Relaxed structures from a DFT study of a regular Hf-O bond near the interface of amorphous HfO2 on amorphous InGa3Zn2O8

They can include metastable forms and reference structures, such as a clean host or a free molecule. Learned potentials proposed many of the starting structures, and made any amorphous part.

A reaction's end (Ga30H2Hf40In10O160Zn20), relaxed in r2SCAN:
262
Lattice="11 0 0 0 11 0 0 0 25.96" pbc="T T T"
O 6.345 8.343 0.006
O 1.026 1.237 0.245
Ga 0.881 4.792 0.265
Ga 1.889 9.17 0.738
O 4.368 10.968 0.678
O 4.559 5.727 0.781
O 0.606 7.903 0.757
Zn 4.803 1.881 1.004
In 9.56 2.542 1.048
O 10.277 5.77 0.985
O 3.558 8.396 0.954
O 7.723 9.91 1.344
Zn 7.289 0.803 1.72
O 1.864 5.461 1.744
O 7.217 5.861 1.737
Zn 7.129 7.937 1.783
In 9.798 9.824 1.818
O 1 10.33 1.923
Ga 1.434 1.298 2.094
O 6.278 2.609 2.139
Zn 5.741 4.568 2.108
Ga 4.568 9.758 2.109
O 3.2 2.018 2.198
O 0.55 2.986 2.291
Ga 0.519 6.733 2.285
O 9.373 0.893 2.42
O 9.119 7.771 2.355
In 3.515 6.735 2.519
O 8.906 3.738 2.637
Ga 8.926 5.623 2.564
Zn 2.694 3.82 2.703
O 5.279 8.074 2.909
O 5.804 0.046 3.006
O 1.729 7.909 3.061
O 4.278 4.869 3.418
O 3.344 10.168 3.434
O 10.631 5.772 3.604
Zn 4.062 0.991 3.721
Zn 7.556 2.831 3.671
Ga 1.503 9.687 3.746
Ga 0.173 4.012 3.832
O 1.205 0.762 4.04
O 10.317 9.677 3.987
O 8.187 6.089 4.311
In 10.109 0.816 4.481
O 1.907 4.143 4.545
In 9.125 7.962 4.508
Ga 6.792 10.666 4.486
Ga 5.555 7.921 4.737
O 7.181 8.912 4.724
O 8.041 1.013 4.925
O 3.359 6.824 4.877
O 10.264 2.949 5.027
O 6.606 3.576 5.116
Ga 3.433 4.998 5.183
O 3.72 1.948 5.289
Ga 7.218 5.208 5.556
O 1.629 9.304 5.583
O 5.867 6.433 5.714
O 5.9 0.241 5.981
In 1.913 1.277 6.016
Ga 2.758 7.999 6.12
Zn 5.077 2.91 6.192
O 4.58 8.69 6.297
O 10.84 0.345 6.544
O 9.776 7.91 6.471
Zn 0.043 9.336 6.702
Ga 7.48 1.126 6.776
Ga 10.454 3.413 6.795
O 4.063 4.515 6.859
Ga 4.746 10.38 7.098
O 1.069 2.678 7.315
O 7.939 5.205 7.276
O 10.538 5.158 7.292
O 3.035 0.01 7.38
Zn 5.654 7.223 7.423
O 6.325 2.328 7.579
O 9.098 2.324 7.561
Ga 9.123 6.631 7.626
O 2.034 7.454 7.72
O 8.336 10.761 7.77
Ga 9.95 0.635 8.208
O 7.41 7.663 8.207
Zn 0.925 5.899 8.288
O 5.786 10.406 8.597
In 7.698 3.617 8.681
O 0.394 9.848 8.664
Ga 4.197 4.667 8.795
Ga 7.452 9.43 8.846
O 4.544 6.665 8.886
Ga 2.209 10.351 8.9
Zn 1.768 2.672 9.03
Zn 5.472 1.534 9.178
O 3.772 2.866 9.153
O 10.208 6.917 9.211
Ga 2.852 7.403 9.456
O 6.008 4.632 9.579
O 2.371 5.474 9.599
O 3.471 9.188 9.572
O 1.955 0.79 9.969
O 9.92 1.02 10.038
Ga 10.721 8.716 10.023
O 7.185 2.051 10.081
O 8.944 9.347 10.123
In 6.323 6.648 10.195
O 8.864 4.175 10.44
O 6.428 8.839 10.473
O 1.343 7.86 10.598
Ga 9.559 5.884 10.678
Ga 4.871 9.893 10.681
O 4.844 0.714 10.779
O 1.131 3.157 10.764
Ga 8.315 0.935 11.013
Zn 0.502 0.473 11.154
In 3.322 2.012 11.212
O 8.15 6.874 11.174
Ga 1.842 4.82 11.423
Zn 7.218 3.473 11.552
O 3.542 4.046 11.679
O 10.978 5.343 11.684
Ga 7.952 8.816 11.686
O 0.085 9.628 11.848
O 5.073 6.712 11.864
In 10.269 3.156 12.024
O 7.689 10.687 12.208
O 4.524 9.388 12.395
O 8.348 2.111 12.497
Ga 4.724 5.091 12.525
Ga 1.137 8.062 12.495
O 10.977 1.308 12.827
O 2.106 6.344 12.818
O 2.805 0.958 12.925
O 6.221 4.137 12.962
Zn 5.692 8.074 13.208
O 1.276 3.742 13.336
O 10.582 7.436 13.392
O 7.595 8.25 13.376
Zn 10.362 10.422 13.466
Zn 3.461 10.241 13.636
O 9.694 4.223 13.794
Hf 0.234 5.549 13.868
Hf 7.399 0.81 14.091
Hf 1.563 1.962 14.111
O 2.105 8.642 14.057
O 4.28 5.265 14.365
Zn 8.909 7.476 14.553
O 5.716 2.032 14.693
Hf 3.165 6.948 14.721
O 8.913 10.69 14.734
Hf 5.71 4.026 15.034
O 4.902 7.965 14.973
O 0.516 10.808 15.046
O 8.458 2.155 15.325
O 6.112 10.626 15.277
O 1.64 5.696 15.363
O 3.035 2.479 15.494
O 3.29 10.605 15.521
O 7.293 5.089 15.562
O 10.044 5.99 15.597
O 0.412 2.195 15.775
Hf 9.098 4.124 15.789
Hf 9.928 0.871 16.106
Hf 4.586 1.012 16.113
O 7.915 7.897 16.166
Hf 1.554 9.486 16.152
Hf 6.137 8.871 16.452
O 2.669 7.694 16.613
O 10.971 8.146 16.688
O 5.384 3.939 17.01
O 10.936 4.151 17.028
Hf 0.668 6.251 17.077
Hf 1.819 3.03 17.158
O 10.077 10.412 17.503
O 5.929 1.21 17.614
O 5.426 7.205 17.556
O 8.402 4.296 17.69
Hf 6.812 5.667 17.788
Hf 9.125 8.508 17.755
O 3.474 1.891 17.895
O 9.485 1.861 17.878
O 7.466 9.707 17.913
O 2.159 10.136 17.876
O 2.164 4.873 18.018
O 4.91 9.732 17.957
Hf 3.608 8.136 18.48
O 1.02 1.858 18.58
O 8.204 6.86 18.667
Hf 5.264 2.852 18.788
Hf 10.024 3.677 18.868
O 10.716 5.794 18.875
O 1.626 7.571 19.025
Hf 6.344 10.919 19.215
Hf 9.967 0.436 19.259
Hf 2.612 0.518 19.329
O 6 4.816 19.389
O 10.111 8.428 19.539
O 3.815 6.528 19.741
O 6.89 2.115 19.793
Hf 1.751 5.684 19.914
O 4.592 0.929 20.002
O 0.677 10.816 20.108
O 8.278 10.815 20.146
O 8.802 4.544 20.224
O 3.172 9.493 20.151
O 0.668 3.939 20.291
O 4.194 3.413 20.434
Hf 9.446 6.516 20.425
O 9.773 2.117 20.486
Hf 0.904 8.844 20.718
O 6.072 9.665 20.892
O 2.319 1.616 21.171
Hf 4.733 5.296 21.155
Hf 7.659 3.215 21.28
O 0.384 6.767 21.285
O 7.974 7.625 21.298
Hf 0.515 2.352 21.498
O 2.628 5.408 21.72
O 10.072 9.361 21.848
Hf 7.998 9.584 21.802
Hf 4.332 8.966 21.881
Hf 4.224 1.959 21.964
O 6.636 4.841 21.965
O 5.299 7.11 22.093
O 2.462 8.103 22.084
H 1.22 9.982 22.358
O 6.249 2.082 22.504
O 9.146 5.663 22.451
O 4.25 10.91 22.519
O 4.266 3.909 22.913
Hf 7.248 6.601 22.926
O 8.681 2.844 23.011
O 0.468 3.584 23.075
Hf 1.661 6.583 23.061
O 0.33 1.029 23.287
O 8.631 10.742 23.447
O 7.234 8.622 23.533
Hf 10.705 10.113 23.558
Hf 9.654 4.411 23.932
O 0.342 8.125 23.876
O 3.197 1.653 24.024
O 4.254 8.906 24.068
Hf 7.147 2.138 24.389
O 3.18 6.302 24.391
O 5.863 5.875 24.513
Hf 1.329 2.292 24.562
O 0.346 5.729 24.582
Hf 4.071 10.855 24.552
O 6.11 0.253 24.652
O 8.558 6.392 24.723
Hf 4.207 4.439 24.777
Hf 7.572 9.914 25.14
O 1.955 10.216 25.148
O 8.145 3.781 25.277
Hf 10.234 7.341 25.348
O 5.473 2.938 25.396
Hf 4.693 7.398 25.357
O 10.74 3.398 25.546
O 2.382 3.857 25.482
O 9.651 9.373 25.48
H 1.558 0.071 25.619
O 8.209 1.16 25.881
Zn 7.258 5.398 25.851

A reaction's end (Ga30H2Hf40In10O160Zn20), relaxed in r2SCAN:
262
Lattice="11 0 0 0 11 0 0 0 25.96" pbc="T T T"
O 6.277 8.38 0.009
Ga 0.867 4.843 0.212
O 0.637 1.351 0.413
Ga 1.815 9.374 0.573
O 4.519 5.736 0.741
O 4.296 10.983 0.674
O 0.472 8.124 0.854
O 3.441 8.448 0.913
Zn 4.782 1.882 0.998
O 10.281 5.858 0.957
In 9.742 2.433 1.105
O 7.724 9.946 1.302
Zn 7.297 0.836 1.709
O 1.833 5.527 1.684
O 7.184 5.863 1.714
Zn 7.083 7.968 1.785
In 9.807 9.796 1.828
O 1.062 10.386 1.965
O 6.229 2.621 2.144
Zn 5.712 4.573 2.077
Ga 4.508 9.768 2.099
Ga 1.418 1.307 2.153
O 3.174 2.032 2.194
Ga 0.504 6.79 2.274
O 0.608 3.053 2.398
O 9.024 7.78 2.359
O 9.347 0.849 2.476
Ga 8.901 5.618 2.535
In 3.473 6.766 2.465
O 8.908 3.728 2.558
Zn 2.638 3.847 2.713
O 5.237 8.077 2.862
O 5.793 0.051 2.981
O 1.718 7.865 3.155
O 4.248 4.903 3.384
O 3.364 10.163 3.498
Zn 7.556 2.872 3.621
O 10.596 5.811 3.572
Zn 4.074 1.01 3.713
Ga 1.519 9.667 3.745
Ga 0.172 4.084 3.901
O 10.317 9.64 3.993
O 1.184 0.768 4.083
O 8.179 6.045 4.299
In 10.094 0.796 4.509
In 9.064 7.948 4.503
Ga 6.758 10.646 4.474
O 1.906 4.281 4.581
Ga 5.45 7.877 4.718
O 7.103 8.88 4.705
O 8.03 0.97 4.942
O 3.476 6.904 4.878
O 10.244 2.971 5.037
O 6.614 3.55 5.106
Ga 3.48 5.054 5.173
O 3.695 1.979 5.27
Ga 7.218 5.184 5.557
O 1.629 9.324 5.605
O 5.891 6.426 5.722
O 5.872 0.242 5.976
In 1.916 1.258 6.027
Ga 2.764 8.025 6.132
Zn 5.073 2.901 6.178
O 4.58 8.689 6.35
O 9.743 7.904 6.465
O 10.823 0.334 6.562
Zn 0.018 9.326 6.684
Ga 7.46 1.109 6.768
Ga 10.445 3.402 6.807
O 4.085 4.528 6.85
Ga 4.747 10.38 7.115
O 1.063 2.667 7.318
O 7.938 5.19 7.281
O 10.535 5.151 7.296
O 3.041 0.024 7.4
Zn 5.662 7.228 7.418
O 6.317 2.321 7.578
O 9.094 2.316 7.574
Ga 9.122 6.617 7.625
O 2.042 7.428 7.713
O 8.32 10.755 7.783
Ga 9.933 0.631 8.213
O 7.41 7.647 8.231
Zn 0.934 5.881 8.277
O 5.785 10.404 8.617
In 7.695 3.603 8.68
O 0.396 9.825 8.662
Ga 4.211 4.663 8.783
O 4.552 6.654 8.889
Ga 7.452 9.42 8.855
Ga 2.201 10.34 8.9
Zn 1.771 2.662 9.026
O 3.773 2.864 9.149
Zn 5.469 1.53 9.18
O 10.208 6.905 9.213
Ga 2.857 7.391 9.451
O 6.014 4.618 9.594
O 2.373 5.464 9.598
O 3.469 9.179 9.569
O 1.951 0.779 9.973
O 9.918 1.011 10.046
Ga 10.723 8.696 10.015
O 7.183 2.042 10.086
O 8.949 9.336 10.129
In 6.332 6.641 10.19
O 8.87 4.16 10.445
O 6.431 8.831 10.483
O 1.346 7.845 10.598
Ga 9.562 5.872 10.677
Ga 4.872 9.889 10.672
O 4.846 0.71 10.787
O 1.137 3.147 10.766
Ga 8.312 0.924 11.014
Zn 0.499 0.452 11.153
In 3.319 2.003 11.207
O 8.156 6.86 11.186
Ga 1.85 4.815 11.412
Zn 7.219 3.467 11.548
O 3.546 4.032 11.686
O 10.982 5.329 11.686
Ga 7.958 8.803 11.688
O 5.083 6.693 11.866
O 0.088 9.611 11.854
In 10.272 3.142 12.014
O 7.694 10.677 12.212
O 4.519 9.374 12.386
O 8.349 2.1 12.501
Ga 4.739 5.071 12.522
Ga 1.143 8.05 12.491
O 10.981 1.294 12.83
O 2.112 6.331 12.815
O 2.812 0.946 12.925
O 6.236 4.124 12.974
Zn 5.694 8.065 13.193
O 1.286 3.73 13.338
O 10.591 7.42 13.399
O 7.597 8.245 13.381
Zn 10.364 10.405 13.466
Zn 3.462 10.228 13.63
O 9.704 4.201 13.8
Hf 0.244 5.529 13.864
Hf 7.411 0.806 14.083
Hf 1.567 1.951 14.101
O 2.113 8.626 14.055
O 4.29 5.246 14.366
Zn 8.926 7.468 14.537
O 5.725 2.021 14.698
Hf 3.177 6.93 14.706
O 8.914 10.674 14.735
Hf 5.719 4.013 15.041
O 4.917 7.947 14.968
O 0.513 10.773 15.053
O 8.47 2.138 15.331
O 6.119 10.614 15.269
O 1.652 5.682 15.357
O 3.042 2.459 15.493
O 3.294 10.588 15.521
O 7.306 5.068 15.582
O 10.058 5.963 15.603
O 0.42 2.165 15.769
Hf 9.112 4.099 15.791
Hf 9.936 0.843 16.108
Hf 4.597 0.991 16.11
Hf 1.568 9.46 16.147
O 7.947 7.891 16.156
Hf 6.161 8.863 16.425
O 2.7 7.675 16.601
O 10.987 8.116 16.702
O 5.394 3.929 17.024
O 10.944 4.117 17.032
Hf 0.67 6.209 17.068
Hf 1.824 2.987 17.151
O 5.463 7.183 17.548
O 10.101 10.386 17.511
O 5.938 1.199 17.613
O 8.422 4.272 17.705
Hf 9.128 8.494 17.744
Hf 6.83 5.626 17.799
O 9.506 1.836 17.882
O 3.483 1.867 17.889
O 4.936 9.709 17.926
O 7.482 9.696 17.903
O 2.16 10.103 17.883
O 2.173 4.828 18.003
Hf 3.677 8.09 18.436
O 1.03 1.791 18.57
O 8.219 6.844 18.675
Hf 5.264 2.832 18.8
Hf 10.038 3.649 18.88
O 10.735 5.765 18.884
O 1.644 7.519 18.978
Hf 6.393 10.929 19.215
Hf 10.055 0.429 19.261
Hf 2.646 0.497 19.323
O 6.04 4.77 19.41
O 10.133 8.413 19.543
O 3.824 6.467 19.689
O 6.903 2.087 19.795
Hf 1.778 5.623 19.906
O 4.604 0.925 19.998
O 3.237 9.434 20.101
O 0.753 10.748 20.137
O 8.347 10.803 20.12
O 8.832 4.521 20.247
O 0.704 3.914 20.302
O 4.165 3.419 20.429
Hf 9.449 6.49 20.434
O 9.836 2.096 20.475
Hf 0.961 8.742 20.51
O 6.127 9.718 20.91
O 2.307 1.587 21.176
Hf 4.738 5.298 21.169
Hf 7.627 3.228 21.288
O 0.398 6.765 21.257
O 8.039 7.668 21.31
Hf 0.525 2.365 21.559
O 2.642 5.494 21.73
Hf 8.083 9.615 21.801
Hf 4.381 9.009 21.865
O 10.229 9.454 21.923
Hf 4.202 1.986 21.993
O 6.642 4.876 21.97
O 5.299 7.146 22.022
O 2.378 8.251 22.08
H 1.543 10.683 22.429
O 6.228 2.119 22.502
O 9.14 5.706 22.464
O 4.235 10.94 22.523
H 1.743 9.992 22.646
O 4.258 3.946 22.906
Hf 7.235 6.652 22.938
O 8.713 2.817 22.951
O 0.501 3.557 23.139
Hf 1.636 6.67 23.06
O 0.264 1.047 23.302
O 7.175 8.686 23.483
O 8.633 10.76 23.469
Hf 10.649 10.164 23.715
Hf 9.645 4.396 23.891
O 0.38 8.208 23.943
O 3.145 1.696 24.009
O 4.255 8.914 24.021
Hf 7.114 2.189 24.404
O 3.116 6.326 24.394
O 0.317 5.792 24.538
O 5.801 5.949 24.472
Hf 3.938 10.861 24.566
O 6.074 0.3 24.696
Hf 1.261 2.187 24.691
O 8.498 6.574 24.728
Hf 4.152 4.461 24.786
O 1.933 10.33 24.993
O 8.011 3.935 25.057
Hf 7.494 9.935 25.134
O 5.423 2.976 25.403
Hf 4.627 7.441 25.356
Hf 10.217 7.37 25.37
O 10.666 3.504 25.541
O 2.335 3.822 25.492
O 9.601 9.416 25.453
Zn 7.212 5.499 25.816
O 8.215 1.289 25.894

A reaction's end (Ga30H2Hf40In10O160Zn20), relaxed in r2SCAN:
262
Lattice="11 0 0 0 11 0 0 0 25.96" pbc="T T T"
O 1.303 1.295 0.245
Ga 0.825 4.807 0.207
O 4.524 5.74 0.745
O 4.333 10.991 0.69
Ga 1.881 9.192 0.79
O 10.316 5.867 0.92
O 0.344 8.193 0.914
Zn 4.781 1.927 1.025
O 3.547 8.416 0.959
H 10.249 0.371 1.061
In 9.65 2.367 1.179
O 7.706 9.954 1.282
Zn 7.199 0.844 1.668
O 1.824 5.487 1.674
O 7.173 5.889 1.734
Zn 7.058 7.996 1.787
In 9.787 9.799 1.788
O 1.328 10.415 2.044
Ga 1.554 1.276 2.136
O 6.258 2.708 2.083
Zn 5.705 4.578 2.111
Ga 4.513 9.822 2.171
O 3.254 2.051 2.282
O 0.506 2.853 2.3
Ga 0.56 6.799 2.283
O 8.987 7.807 2.366
O 9.107 3.923 2.6
Ga 8.904 5.784 2.56
In 3.522 6.698 2.57
Zn 2.593 3.833 2.679
O 5.824 0.091 2.944
O 8.749 1.295 2.915
O 5.239 8.083 2.907
O 1.826 7.966 2.997
O 4.213 4.816 3.385
Zn 7.698 2.883 3.544
O 10.646 5.889 3.58
Ga 10.954 4.023 3.733
O 3.474 10.218 3.66
Ga 1.616 9.754 3.816
Zn 4.19 1.085 3.852
O 10.245 9.761 3.909
O 1.162 0.769 4.159
O 8.222 6.165 4.339
Ga 6.814 10.725 4.428
O 1.729 4.061 4.475
In 9.103 8.061 4.54
In 10.025 0.831 4.647
Ga 5.579 7.93 4.721
O 7.132 8.951 4.73
O 3.186 6.594 4.892
O 6.719 3.583 5
O 10.159 2.993 5.066
O 3.701 2.332 5.212
Ga 3.326 4.75 5.173
O 8.081 0.599 5.419
Ga 7.258 5.215 5.528
O 1.53 9.159 5.575
O 5.55 0.317 5.687
O 5.88 6.425 5.675
In 1.936 1.512 5.971
Zn 5.26 2.934 6.136
Ga 2.65 7.825 6.072
O 4.473 8.573 6.222
O 9.683 8.055 6.533
O 10.91 0.449 6.688
Ga 10.514 3.557 6.778
Zn 0.035 9.425 6.782
O 4.146 4.504 6.851
Ga 4.586 10.302 6.871
Ga 7.11 0.609 7.013
O 10.605 5.337 7.144
O 7.985 5.181 7.249
O 2.979 0.07 7.294
O 1.21 2.955 7.261
Zn 5.632 7.197 7.38
O 6.388 2.228 7.558
Ga 9.164 6.63 7.593
O 2.029 7.433 7.75
O 9.387 2.558 7.844
O 5.993 10.362 8.081
O 8.433 10.796 8.08
O 7.406 7.581 8.246
Ga 9.959 0.826 8.283
Zn 0.937 5.887 8.321
In 7.737 3.577 8.653
Ga 4.201 4.662 8.745
O 0.458 9.783 8.717
Ga 2.229 10.371 8.843
O 4.556 6.66 8.88
Ga 7.54 9.339 8.871
Zn 1.731 2.683 9.014
Zn 5.415 1.681 9.163
O 3.759 2.871 9.163
O 10.218 6.872 9.243
Ga 2.879 7.406 9.438
O 6.019 4.596 9.514
O 3.534 9.21 9.48
O 2.39 5.452 9.603
O 1.938 0.798 9.93
Ga 10.775 8.662 10.041
O 7.15 2.051 10.106
In 6.345 6.613 10.134
O 9.932 1.036 10.168
O 8.996 9.242 10.208
O 6.412 8.896 10.404
O 8.853 4.157 10.496
O 4.796 0.635 10.61
O 1.415 7.838 10.623
Ga 9.545 5.869 10.71
Ga 4.821 9.837 10.737
O 1.151 3.133 10.774
Ga 8.272 0.906 11.017
Zn 0.533 0.419 11.168
In 3.317 1.983 11.176
O 8.109 6.833 11.208
Ga 1.865 4.805 11.412
Zn 7.247 3.47 11.568
O 3.56 4.01 11.688
O 10.993 5.317 11.684
Ga 7.936 8.784 11.7
O 5.103 6.687 11.825
O 0.151 9.598 11.881
In 10.272 3.092 11.978
O 7.627 10.658 12.204
O 4.496 9.334 12.428
O 8.339 2.062 12.522
Ga 4.751 5.068 12.5
Ga 1.166 8.03 12.511
O 2.125 6.319 12.827
O 2.87 0.939 12.914
O 0.029 1.285 12.858
O 6.235 4.115 12.976
Zn 5.692 8.006 13.206
O 1.327 3.736 13.332
O 10.592 7.397 13.39
O 7.584 8.234 13.393
Zn 10.388 10.389 13.466
Zn 3.443 10.205 13.674
O 9.727 4.152 13.785
Hf 0.244 5.5 13.853
Hf 7.419 0.787 14.077
Hf 1.62 1.969 14.083
O 2.116 8.604 14.082
O 4.292 5.24 14.343
Zn 8.937 7.456 14.53
O 5.742 2 14.692
Hf 3.169 6.9 14.717
O 8.919 10.649 14.718
Hf 5.694 3.987 15.034
O 4.909 7.923 14.971
O 0.498 10.704 15.067
O 8.493 2.11 15.329
O 6.105 10.589 15.264
O 1.649 5.649 15.358
O 3.093 2.479 15.487
O 7.292 5.036 15.569
O 10.054 5.931 15.589
O 3.266 10.59 15.551
O 0.482 2.107 15.76
Hf 9.097 4.078 15.771
Hf 9.958 0.816 16.089
Hf 4.608 0.969 16.105
O 7.941 7.856 16.143
Hf 1.549 9.42 16.17
Hf 6.158 8.84 16.417
O 2.698 7.643 16.609
O 10.979 8.069 16.703
O 5.391 3.921 17.024
O 10.939 4.072 17.014
Hf 1.839 2.957 17.148
Hf 0.664 6.164 17.066
O 5.467 7.162 17.548
O 10.102 10.35 17.491
O 5.949 1.187 17.602
O 8.421 4.24 17.692
Hf 9.121 8.461 17.729
Hf 6.831 5.599 17.788
O 3.487 1.831 17.879
O 9.518 1.794 17.869
O 4.927 9.694 17.913
O 7.478 9.668 17.888
O 2.121 10.054 17.918
O 2.167 4.798 17.998
Hf 3.677 8.054 18.434
O 1.039 1.754 18.567
O 8.227 6.813 18.665
Hf 5.269 2.819 18.794
Hf 10.035 3.612 18.866
O 10.738 5.725 18.888
O 1.645 7.478 18.979
Hf 10.045 0.379 19.242
Hf 6.383 10.907 19.194
Hf 2.653 0.474 19.319
O 6.059 4.747 19.408
O 10.127 8.404 19.525
O 3.823 6.427 19.667
O 6.904 2.074 19.785
Hf 1.766 5.584 19.912
O 4.614 0.909 19.981
O 3.243 9.393 20.091
O 8.329 10.772 20.097
O 8.839 4.495 20.235
O 0.744 10.763 20.194
O 0.712 3.856 20.291
O 4.156 3.42 20.406
Hf 9.45 6.464 20.43
O 9.813 2.05 20.451
Hf 0.96 8.734 20.487
O 6.102 9.697 20.896
O 2.342 1.576 21.134
Hf 4.731 5.293 21.163
Hf 7.619 3.22 21.273
O 0.398 6.763 21.254
O 8.026 7.637 21.293
Hf 0.522 2.254 21.495
O 2.642 5.551 21.735
Hf 8.034 9.587 21.771
Hf 4.339 9.01 21.873
O 10.21 9.411 21.897
Hf 4.211 1.978 21.969
O 6.631 4.868 21.964
O 5.266 7.143 22.025
O 2.274 8.407 22.134
O 6.219 2.116 22.479
O 9.127 5.668 22.451
O 4.242 10.929 22.507
O 4.241 3.954 22.88
Hf 7.225 6.632 22.932
O 8.683 2.798 22.95
O 0.419 3.493 23.048
Hf 1.632 6.728 23.069
O 0.442 0.896 23.273
O 8.605 10.768 23.416
O 7.151 8.669 23.456
Hf 10.57 10.12 23.668
Hf 9.638 4.369 23.886
O 3.205 1.681 23.959
O 0.371 8.198 23.966
O 4.248 8.934 24.048
Hf 7.104 2.199 24.386
O 3.126 6.382 24.378
O 0.302 5.743 24.492
O 5.809 5.934 24.474
O 6.071 0.293 24.643
Hf 1.356 2.3 24.556
Hf 4.046 10.873 24.567
O 8.492 6.521 24.706
Hf 4.188 4.489 24.762
O 8.018 3.919 25.074
Hf 7.487 9.902 25.122
O 1.954 10.192 25.159
O 9.49 9.298 25.322
O 5.403 2.966 25.359
O 2.343 3.916 25.406
Hf 10.192 7.334 25.355
Hf 4.636 7.436 25.38
H 1.645 0.089 25.632
O 10.686 3.371 25.561
Zn 7.216 5.48 25.845
O 8.16 1.291 25.889
O 6.315 8.35 25.938
